Relaxed point defects in Ga4Sb3As (P-43m)

Each is one defect in a periodic cell, named by the atoms that it adds and removes. Nearby atoms may have rearranged, and its site needn't be the most stable one. Unless it was free, the lattice is the bulk crystal's, which may come from another functional.

One interstitial Fe atom (As6FeGa24Sb18, charge -4), loosely relaxed in r2SCAN+rVV10:
49
Lattice="-5.9928 -5.9928 5.9928 -5.9928 5.9928 5.9928 -5.9928 0 -11.9857" pbc="T T T"
Ga -7.435 1.365 -7.56
Ga -10.494 -1.561 -7.42
As -5.936 0.062 -6.06
Sb -9.128 2.737 -6.122
Sb -8.881 -2.921 -5.874
Ga -10.589 -4.683 -4.699
Ga -4.567 1.499 -4.581
Ga -7.379 -1.284 -4.541
Ga -10.639 1.329 -4.533
Sb -11.952 -3.056 -3.088
Sb -3.059 -0.061 -3.091
Sb -6.057 -3.025 -3.031
Sb -12.048 2.958 -2.993
Sb -9.047 -0.022 -2.933
Ga -4.603 -1.474 -1.484
Ga -13.58 1.345 -1.549
Ga -7.466 1.466 -1.46
Ga -10.535 4.56 -1.518
Ga -10.716 -1.403 -1.387
Ga -15.725 -0.685 -0.653
Sb -9.015 -2.916 0.006
As -6.025 -0.013 -0.025
Sb -8.973 3.05 -0.008
As -12.049 0.134 0.064
Fe -14.329 0.589 0.635
Ga -13.664 -1.566 1.3
Ga -10.495 1.469 1.415
Ga -7.446 -1.427 1.47
Ga -4.651 1.437 1.462
Ga -7.362 4.445 1.493
Sb -12.072 -2.941 2.93
Sb -3.04 -0.095 2.925
Sb -5.988 -3.067 2.967
Sb -8.976 0.03 3.019
Sb -14.971 0.096 3.075
Sb -5.796 3.111 3.117
Ga -7.52 -4.628 4.443
Ga -10.569 -1.458 4.511
Ga -7.342 1.481 4.467
Ga -13.44 1.453 4.64
Sb -9.054 -3.102 5.903
As -6.012 -0.087 5.939
Sb -9.027 2.935 5.912
As -6.156 5.905 5.907
As -11.998 -0.054 5.997
Ga -7.445 -1.566 7.307
Ga -10.558 1.385 7.358
Ga -7.503 4.455 7.374
Sb -9.032 -0.14 8.799

One interstitial Fe atom (As6FeGa24Sb18, charge -3, atomic moments summing to 1.3 μB), loosely relaxed in r2SCAN+rVV10:
49
Lattice="-5.9928 -5.9928 5.9928 -5.9928 5.9928 5.9928 -5.9928 0 -11.9857" pbc="T T T"
Ga -7.454 1.348 -7.543
Sb -9.121 2.764 -6.12
As -5.987 0.027 -6.027
Sb -8.938 -2.913 -5.948
Ga -10.553 -4.642 -4.61
Ga -10.63 1.335 -4.552
Ga -4.574 1.45 -4.556
Ga -7.416 -1.35 -4.535
Sb -3.025 -0.07 -3.079
Sb -11.985 -3.032 -3.05
Sb -6.031 -3.013 -3.011
Sb -9.052 -0.033 -2.962
Sb -12.04 2.986 -3.038
Ga -13.577 1.396 -1.587
Ga -4.573 -1.459 -1.467
Ga -7.474 1.45 -1.467
Ga -10.594 4.502 -1.45
Ga -10.644 -1.468 -1.4
Ga -15.698 -0.647 -0.622
As -0.118 -0.01 -0.059
As -12.002 0.127 -0.056
Sb -9.011 -2.986 0.017
As -6.03 -0.009 -0.028
Sb -8.977 3.019 0.003
Fe -14.235 0.589 0.713
Ga -13.585 -1.606 1.297
Ga -7.452 -1.438 1.447
Ga -10.53 1.465 1.411
Ga -4.654 1.443 1.463
Ga -7.349 4.44 1.478
Sb -3.047 -0.097 2.922
Sb -6.007 -3.058 2.955
Sb -12.041 -2.971 2.953
Sb -9.001 0.02 2.985
Sb -14.992 -0.028 3.112
Sb -5.785 3.124 3.115
Ga -7.357 1.486 4.426
Ga -7.514 -4.602 4.463
Ga -4.573 -1.511 4.538
Ga -10.573 -1.446 4.515
Ga -13.451 1.442 4.59
Sb -9.062 -3.078 5.911
As -6.051 -0.064 5.946
Sb -9 2.942 5.905
As -12.016 -0.024 5.976
Ga -7.469 -1.538 7.336
Ga -10.561 1.417 7.344
Ga -7.481 4.507 7.348
Sb -9.068 -0.112 8.818

One interstitial Fe atom (As6FeGa24Sb18, charge -1, atomic moments summing to 1.3 μB), loosely relaxed in r2SCAN+rVV10:
49
Lattice="-5.9928 -5.9928 5.9928 -5.9928 5.9928 5.9928 -5.9928 0 -11.9857" pbc="T T T"
Ga -7.447 1.377 -7.52
Sb -9.061 2.838 -6.06
Sb -8.972 -3.003 -6.026
As -6.028 -0.011 -6.012
Ga -7.462 -1.436 -4.558
Ga -10.622 1.362 -4.583
Ga -4.581 1.417 -4.564
Ga -10.6 -4.606 -4.54
Sb -3.017 -0.063 -3.062
Sb -11.99 3.025 -3.071
Sb -12.008 -2.991 -3.022
Sb -6.023 -3 -3.005
Sb -9.033 -0.014 -3.008
Sb -5.987 2.991 -2.991
Ga -13.501 1.42 -1.685
Ga -10.589 -1.456 -1.452
Ga -4.564 -1.448 -1.452
Ga -7.462 1.429 -1.468
Ga -10.594 4.471 -1.396
Ga -15.735 -0.665 -0.68
As -12.025 0.083 -0.096
Sb -9.037 -3.008 -0.007
As -6.038 -0.024 -0.023
As -0.082 0.029 -0.025
Sb -8.983 2.964 0.019
Fe -14.198 0.577 0.696
Ga -13.55 -1.62 1.442
Ga -7.484 -1.453 1.42
Ga -10.573 1.434 1.429
Ga -4.664 1.438 1.467
Ga -7.368 4.438 1.486
Sb -6.02 -3.027 2.939
Sb -3.033 -0.063 2.935
Sb -9.002 0.009 2.977
Sb -15.056 -0.034 3.107
Sb -5.783 3.126 3.112
Ga -7.366 1.492 4.417
Ga -7.486 -4.575 4.462
Ga -4.592 -1.485 4.515
Ga -10.538 -1.434 4.547
Ga -13.454 1.442 4.551
Sb -9.049 -3.091 5.936
As -6.058 -0.053 5.94
Sb -8.996 2.946 5.916
As -12.04 -0.029 5.963
Ga -7.478 -1.535 7.338
Ga -10.593 1.43 7.34
Ga -7.475 4.524 7.356
Sb -9.065 -0.074 8.819

One interstitial Fe atom (As6FeGa24Sb18, charge +1, atomic moments summing to 2.9 μB), relaxed in r2SCAN+rVV10:
49
Lattice="-5.9928 -5.9928 5.9928 -5.9928 5.9928 5.9928 -5.9928 0 -11.9857" pbc="T T T"
Ga -7.456 1.429 -7.428
Sb -9.014 -2.993 -6.044
As -6.018 -0.011 -5.99
Sb -9.004 3.005 -6.007
Ga -10.558 -4.556 -4.569
Ga -4.568 1.444 -4.571
Ga -10.581 1.462 -4.584
Ga -7.469 -1.442 -4.549
Sb -12.014 -2.987 -2.992
Fe -9.003 -2.991 -2.99
Sb -3 0.028 -3.013
Sb -9.004 0.058 -2.999
Sb -12.003 3.008 -3.012
Ga -10.577 -1.383 -1.452
Ga -13.426 1.436 -1.469
Ga -4.548 -1.4 -1.447
Ga -7.415 1.468 -1.43
Ga -10.575 4.537 -1.432
Sb -8.993 -2.991 -0.039
As -12.009 0.011 0.007
As -5.99 0.023 -0.003
As -0.021 0.007 -0.007
Sb -8.996 3.007 -0.006
Ga -13.43 -1.461 1.429
Ga -7.434 -1.42 1.416
Ga -1.469 -1.438 1.435
Ga -10.542 1.443 1.423
Ga -4.555 1.47 1.443
Ga -7.453 4.556 1.447
Sb -11.979 -2.986 2.988
Sb -6.008 -2.984 2.979
Sb -14.993 -0.028 2.995
Sb -8.997 0.004 2.977
Sb -3.007 0.013 2.984
Sb -11.968 3.002 3
Sb -6.001 3.013 2.991
Ga -7.445 -4.521 4.543
Ga -10.535 -1.433 4.538
Ga -4.584 -1.405 4.525
Ga -13.393 1.398 4.543
Ga -7.452 1.462 4.523
Sb -8.995 -2.983 5.991
As -11.979 -0.009 6.003
As -6.018 0.019 5.973
Sb -9.003 3.008 5.969
Ga -7.447 -1.416 7.418
Ga -10.544 1.472 7.426
Sb -9.005 0.01 8.979
Ga -10.552 -1.427 10.534

One interstitial Fe atom (As6FeGa24Sb18, charge +3, atomic moments summing to 4.3 μB), relaxed in r2SCAN+rVV10:
49
Lattice="-5.9928 -5.9928 5.9928 -5.9928 5.9928 5.9928 -5.9928 0 -11.9857" pbc="T T T"
Ga -7.471 1.443 -7.426
Sb -9.019 -2.991 -6.014
As -5.973 0.033 -6.031
Sb -9.01 3.004 -5.991
Ga -10.601 -4.592 -4.589
Ga -7.395 -1.389 -4.612
Ga -10.592 1.44 -4.591
Ga -4.573 1.439 -4.536
Sb -12.018 -2.985 -3.013
Fe -8.993 -2.96 -3.017
Sb -5.984 -2.986 -3
Sb -9.004 0.015 -3.007
Sb -3.003 0.002 -3.012
Sb -11.996 3.006 -3.015
Ga -13.426 1.438 -1.474
Ga -10.597 -1.402 -1.4
Ga -4.559 -1.392 -1.418
Ga -7.413 1.441 -1.424
Ga -10.566 4.53 -1.441
Sb -8.981 -2.994 0.005
As -12.023 0.028 0.013
As -5.982 0.033 0.011
As -0.047 -0.013 -0.034
Sb -8.989 3.006 -0.018
Ga -13.42 -1.463 1.421
Ga -7.407 -1.395 1.435
Ga -1.467 -1.442 1.439
Ga -10.53 1.441 1.414
Ga -7.448 4.558 1.429
Ga -4.55 1.472 1.458
Sb -11.996 -2.988 2.998
Sb -6.006 -2.997 2.982
Sb -14.992 -0.015 2.984
Sb -9.007 0.001 2.98
Sb -3 0.003 2.992
Sb -6.004 3.019 2.984
Ga -7.457 -4.522 4.54
Ga -10.539 -1.443 4.54
Ga -4.603 -1.397 4.532
Ga -7.46 1.471 4.514
Ga -4.561 4.554 4.546
Ga -13.396 1.401 4.572
Sb -8.994 -2.988 5.998
As -11.959 -0.012 6.006
As -6.028 0.03 5.957
Sb -9.002 3.006 5.968
Ga -7.449 -1.392 7.394
Ga -10.541 1.47 7.427
Sb -9.004 0.001 8.986
